Relaxed point defects in CdHfRb2O4 (P2/m)

Each is one defect in a periodic cell, named by the atoms that it adds and removes. Nearby atoms may have rearranged, and its site needn't be the most stable one. Unless it was free, the lattice is the bulk crystal's, which may come from another functional.

One Cd vacancy (Cd7Hf8O32Rb16, net moment 2 μB), relaxed in r2SCAN:
63
Lattice="-3.8677 6.6105 -6.4028 -3.8677 -6.6105 -6.4028 -19.6819 0 -12.7712" pbc="T T T"
O -21.314 0 -20.334
Hf -20.528 -1.662 -19.193
Hf -20.528 1.662 -19.193
O -22.41 -1.634 -18.144
O -22.41 1.634 -18.144
O -22.275 -4.833 -18.025
O -19.764 -3.258 -18.039
O -19.792 0 -18.043
O -19.764 3.258 -18.039
O -22.275 4.833 -18.025
Rb -18.64 -4.943 -15.985
Rb -15.631 0 -15.979
Rb -18.64 4.943 -15.985
Rb -18.683 -1.619 -15.853
Rb -21.575 0 -15.944
Rb -18.683 1.619 -15.853
O -11.471 0 -13.986
O -14.884 -4.963 -13.889
O -17.435 -3.297 -13.931
O -17.35 0 -13.914
O -17.435 3.297 -13.931
O -14.884 4.963 -13.889
O -14.813 -1.628 -13.828
O -14.813 1.628 -13.828
Cd -13.709 -3.332 -12.788
Hf -10.648 -1.619 -12.838
Cd -13.709 0 -12.788
Hf -10.648 1.619 -12.838
Cd -13.709 3.332 -12.788
Hf -16.769 -1.619 -12.739
Hf -16.769 1.619 -12.739
O -12.533 -4.963 -11.688
O -12.604 -1.628 -11.749
O -10.067 0 -11.663
O -12.604 1.628 -11.749
O -12.533 4.963 -11.688
O -9.982 -3.297 -11.646
O -15.947 0 -11.591
O -9.982 3.297 -11.646
Rb -8.734 -1.619 -9.724
Rb -8.734 1.619 -9.724
Rb -8.778 -4.943 -9.592
Rb -11.775 -3.305 -9.587
Rb -11.786 0 -9.598
Rb -5.842 0 -9.633
Rb -11.775 3.305 -9.587
Rb -8.778 4.943 -9.592
O -5.142 -4.833 -7.552
O -5.142 4.833 -7.552
O -7.653 -3.258 -7.538
O -7.625 0 -7.534
O -7.653 3.258 -7.538
O -5.007 -1.634 -7.433
O -5.007 1.634 -7.433
Cd -3.868 -3.402 -6.403
Hf -6.889 -1.662 -6.384
Cd -9.841 0 -6.386
Cd -3.868 0 -6.403
Hf -6.889 1.662 -6.384
Cd -3.868 3.402 -6.403
O -6.104 0 -5.242
Rb -1.934 -3.305 -3.201
Rb -1.934 3.305 -3.201
